Relaxed surfaces of MgSiAl2N4 (Pmn21)

Miller indices refer to the conventional cell with roughly a = 6.3 Å, b = 5.3 Å, c = 5.0 Å. A slab's termination, or an adsorbate's site, needn't be the most stable one. Unless it was free, the lattice is the bulk crystal's, which may come from another functional.

A (010) slab (8 Al, 4 Mg, 16 N and 4 Si atoms), relaxed in r2SCAN:
32
Lattice="4.9824 0 0 0 6.3249 0 0 0 23.4648" pbc="T T F"
N 2.934 0 7.2
Mg 4.953 0 7.213
N 3.235 3.162 7.527
Si 4.858 3.162 7.756
Al 2.526 1.511 8.096
Al 2.526 4.814 8.096
N 0.627 1.73 8.185
N 0.627 4.595 8.185
N 3.097 1.407 9.96
Al 4.97 1.557 10.01
Al 4.97 4.768 10.01
N 3.097 4.918 9.96
N 0.737 0 10.678
Si 2.488 0 10.776
Mg 2.537 3.162 10.833
N 0.42 3.162 10.959
N 2.912 0 12.506
Mg 0.046 0 12.632
Si 4.979 3.162 12.689
N 3.228 3.162 12.787
Al 2.479 1.605 13.455
N 0.605 1.755 13.505
N 0.605 4.569 13.505
Al 2.479 4.72 13.455
N 3.118 1.433 15.279
N 3.118 4.892 15.279
Al 0.035 1.652 15.369
Al 0.035 4.673 15.369
Si 2.367 0 15.709
N 0.744 0 15.938
N 0.443 3.162 16.265
Mg 2.462 3.162 16.252

A (110) slab (12 Al, 6 Mg, 24 N and 6 Si atoms), relaxed in r2SCAN:
48
Lattice="4.9824 0 0 0 8.2716 0 0 0 25.8265" pbc="T T F"
Mg 2.479 1.77 7.168
N 0.472 1.883 7.262
N 3.125 8.218 7.597
Al 4.879 0.233 7.697
N 0.623 4.619 8.281
Al 2.399 4.679 8.443
Si 0.024 3.007 8.478
N 3.236 3.077 8.595
N 0.737 7.552 9.022
Si 2.486 7.656 9.066
N 3.101 6.04 9.407
Al 0 5.896 9.476
N 0.605 2.484 10.078
Al 2.489 2.299 10.192
N 2.905 0.458 10.441
Mg 0.058 0.542 10.546
Mg 2.539 5.317 11.286
N 0.412 5.372 11.312
Al 0.004 3.509 11.525
N 3.098 3.359 11.641
Al 2.494 8.205 12.227
N 0.614 8.067 12.372
Si 4.97 6.464 12.637
N 3.226 6.554 12.747
N 0.734 2.734 13.079
Si 2.479 2.825 13.19
N 3.106 1.222 13.455
Al 0.003 1.084 13.6
N 0.607 5.93 14.186
Al 2.495 5.78 14.302
N 2.904 3.917 14.514
Mg 0.047 3.972 14.541
Mg 2.549 0.475 15.281
N 0.413 0.56 15.385
Al 4.981 6.99 15.634
N 3.096 6.805 15.749
N 0.61 3.248 16.42
Al 2.491 3.393 16.351
Si 4.978 1.633 16.761
N 3.228 1.737 16.805
N 0.745 6.212 17.232
Si 2.515 6.282 17.349
Al 4.89 4.61 17.384
N 3.114 4.67 17.546
Al 2.388 0.784 18.13
N 0.634 1.071 18.23
N 2.963 7.406 18.564
Mg 4.97 7.519 18.658

A (230) slab (28 Al, 14 Mg, 56 N and 14 Si atoms), relaxed in r2SCAN:
112
Lattice="4.9824 0 0 0 21.7647 0 0 0 25.1806" pbc="T T F"
Mg 2.474 7.779 7.189
N 3.239 0.625 7.32
N 0.616 2.235 7.268
N 3.114 5.895 7.263
N 0.468 7.864 7.302
Al 2.404 2.217 7.425
Al 4.867 6.173 7.421
Si 4.87 0.762 7.546
N 0.727 4.98 8.541
N 3.084 3.404 8.615
Si 2.479 5.072 8.601
N 2.944 19.46 8.627
N 0.622 21.472 8.609
Al 4.966 3.3 8.721
Si 0.022 8.751 8.707
Mg 2.509 15.988 8.744
Mg 4.979 19.412 8.659
Al 2.527 21.201 8.683
N 3.233 8.791 8.832
N 0.626 10.361 8.807
N 3.129 14.077 8.805
N 0.483 16.048 8.858
Al 2.404 10.41 8.967
Al 4.886 14.342 8.959
N 0.743 13.129 10.064
Si 2.494 13.24 10.138
N 2.899 5.859 10.153
N 0.601 7.924 10.178
Al 0.005 11.426 10.208
N 3.108 11.569 10.155
Al 2.517 18.643 10.215
N 3.087 0.341 10.32
Al 4.968 0.468 10.303
Mg 0.054 5.944 10.287
Al 2.486 7.732 10.254
Si 0.014 16.859 10.312
Mg 2.535 2.312 10.35
N 0.401 2.372 10.365
N 3.244 16.923 10.427
N 0.628 18.492 10.367
N 0.74 21.22 11.642
N 2.911 13.999 11.696
N 3.11 19.665 11.735
Al 2.491 5.002 11.809
Al 0.004 8.679 11.788
Mg 0.06 14.078 11.822
Al 2.505 15.881 11.802
N 0.621 16.055 11.752
Al 0.005 19.476 11.823
Si 2.488 21.268 11.756
Si 4.963 3.204 11.89
N 0.608 4.833 11.922
N 3.094 8.496 11.879
N 0.414 10.534 11.917
Mg 2.543 10.514 11.862
N 3.219 3.28 12.008
N 0.728 7.602 13.173
N 2.905 0.349 13.264
Mg 0.052 0.368 13.319
N 0.603 2.387 13.301
N 3.099 6.049 13.259
Si 2.472 7.678 13.291
Al 2.496 2.203 13.393
Al 4.982 5.881 13.372
Si 4.98 11.379 13.424
N 0.619 12.982 13.446
Al 2.496 13.171 13.357
N 3.113 16.592 13.429
Al 0.014 16.766 13.379
Mg 2.552 18.569 13.359
N 3.231 11.427 13.539
N 0.42 18.648 13.485
N 2.892 8.51 14.815
Mg 0.044 8.57 14.83
N 3.12 14.155 14.814
N 0.753 15.724 14.753
Al 4.978 3.15 14.927
Mg 2.545 4.939 14.894
Al 2.477 10.414 14.877
N 0.596 10.541 14.861
Si 2.505 15.789 14.869
N 3.092 2.958 15.002
N 0.408 5.023 15.028
Al 0.026 14.004 14.966
Si 0.003 19.407 15.043
N 0.616 21.078 15.026
Al 2.496 21.221 14.973
N 3.234 19.518 15.117
Al 4.895 0.472 16.214
Al 2.395 18.305 16.222
N 0.742 2.092 16.348
N 2.974 16.599 16.323
N 3.118 0.521 16.373
Mg 0.018 16.659 16.437
N 0.638 18.57 16.376
Si 2.513 2.131 16.473
Al 2.474 7.582 16.46
Al 0.036 11.446 16.498
Mg 2.488 13.235 16.522
Si 4.97 5.811 16.579
N 3.219 5.902 16.64
N 0.592 7.478 16.566
N 3.113 11.176 16.572
N 0.453 13.187 16.554
Si 2.379 10.12 17.634
Al 2.375 4.709 17.759
Al 4.895 8.665 17.756
N 2.959 3.018 17.878
N 0.623 4.987 17.917
N 3.108 8.648 17.913
N 0.748 10.257 17.86
Mg 4.965 3.103 17.992

A (120) slab (20 Al, 10 Mg, 40 N and 10 Si atoms), relaxed in r2SCAN:
80
Lattice="4.9824 0 0 0 13.7271 0 0 0 26.0702" pbc="T T F"
N 3.24 1.234 7.255
N 0.621 2.838 7.362
Si 4.873 1.348 7.492
Al 2.409 2.816 7.514
N 3.117 6.543 7.797
Al 4.873 6.791 7.979
Mg 2.503 8.459 7.963
N 0.476 8.487 8.087
N 2.938 11.89 8.238
Mg 4.978 11.863 8.271
N 0.62 0.173 8.427
Al 2.526 13.628 8.47
N 3.088 3.877 8.815
Al 4.97 3.761 8.916
N 0.731 5.451 8.933
Si 2.485 5.546 9.013
Si 0.007 9.128 9.622
Al 2.514 10.915 9.73
N 3.239 9.169 9.758
N 0.624 10.735 9.864
N 3.086 0.609 10.193
Al 4.969 0.754 10.202
N 0.401 2.636 10.442
Mg 2.54 2.586 10.42
N 2.902 6.113 10.657
Mg 0.055 6.182 10.793
Al 2.498 7.974 10.991
N 0.615 8.148 10.96
Al 0.001 11.571 11.414
N 3.105 11.749 11.351
N 0.735 13.313 11.421
Si 2.485 13.355 11.529
Si 4.966 3.289 12.059
N 3.223 3.343 12.175
Al 2.493 5.075 12.198
N 0.609 4.898 12.29
Al 0.003 8.68 12.64
N 3.102 8.495 12.717
Mg 2.54 10.48 12.847
N 0.422 10.51 12.969
N 2.913 0.303 13.101
Mg 0.048 0.332 13.223
Al 2.495 2.133 13.43
N 0.611 2.318 13.354
N 3.1 5.915 13.781
Al 0.001 5.738 13.872
N 0.731 7.469 13.895
Si 2.475 7.524 14.012
Si 4.976 11.185 14.541
N 3.226 11.227 14.65
N 0.614 12.791 14.719
Al 2.492 12.969 14.656
N 3.106 2.665 15.11
Al 0.007 2.839 15.08
Mg 2.547 4.631 15.277
N 0.411 4.7 15.413
N 2.892 8.176 15.628
Mg 0.048 8.227 15.651
Al 2.478 10.059 15.868
N 0.595 10.204 15.877
N 3.115 0.078 16.206
N 0.747 1.644 16.312
Al 0.022 13.625 16.34
Si 2.499 1.685 16.448
Si 4.976 5.267 17.057
N 3.222 5.362 17.137
Al 2.478 7.052 17.155
N 0.597 6.936 17.255
N 3.112 10.64 17.643
Al 0.035 10.912 17.6
N 0.447 12.65 17.832
Mg 2.486 12.676 17.8
N 2.967 2.326 17.983
Mg 0.012 2.354 18.107
Al 2.381 4.022 18.092
N 0.625 4.27 18.273
Al 4.901 7.997 18.556
Si 2.381 9.465 18.578
N 3.112 7.975 18.708
N 0.749 9.579 18.815

A (210) slab (16 Al, 8 Mg, 32 N and 8 Si atoms), relaxed in r2SCAN:
64
Lattice="4.9824 0 0 0 12.3963 0 0 0 23.6881" pbc="T T F"
N 0.643 10.253 7.152
N 0.725 6.864 7.278
Mg 2.486 0.827 7.383
N 0.474 0.944 7.476
N 0.614 3.839 7.489
Al 2.381 3.928 7.602
Si 2.293 6.978 7.642
Al 2.337 10.111 7.556
N 3.122 5.55 8.026
Mg 0.018 8.589 8.028
Al 0.05 11.671 8.122
Si 0.03 2.379 8.23
Al 0.015 5.444 8.161
N 2.947 8.444 8.178
N 3.238 2.511 8.32
N 3.14 11.557 8.366
N 0.616 2.448 9.909
N 0.754 11.46 9.941
Si 2.484 11.579 10.01
Al 2.487 2.296 10.071
Mg 2.535 5.441 10.126
N 0.408 5.536 10.086
Al 2.485 8.547 10.089
N 0.608 8.444 10.151
N 3.116 10.148 10.789
N 2.931 0.648 10.88
Mg 0.066 0.723 10.89
Al 0.005 3.866 10.927
Si 4.976 7.025 10.938
Al 0.021 10.066 10.922
N 3.226 7.119 11.029
N 3.105 3.752 11.108
N 0.614 7.03 12.58
N 0.734 3.664 12.659
Si 2.485 3.758 12.75
Al 2.513 0.717 12.766
Al 2.497 6.917 12.761
N 0.44 10.135 12.808
Mg 2.557 10.06 12.798
N 0.624 0.635 12.899
N 3.1 2.339 13.537
Al 4.976 2.236 13.599
N 2.899 5.247 13.602
Mg 0.044 5.341 13.562
Al 4.978 8.486 13.617
Si 4.975 11.6 13.678
N 3.245 11.719 13.747
N 3.107 8.335 13.779
N 0.648 11.622 15.323
N 0.747 8.271 15.368
N 0.456 2.339 15.51
Al 2.506 5.339 15.528
Si 2.521 8.403 15.458
Al 2.541 11.507 15.566
Mg 2.509 2.194 15.66
N 0.631 5.232 15.662
Si 4.784 3.805 16.047
Al 4.828 0.672 16.132
Al 4.872 6.855 16.086
N 3.105 6.944 16.199
N 2.965 9.838 16.213
Mg 4.977 9.956 16.305
N 3.216 3.919 16.41
N 3.134 0.53 16.536
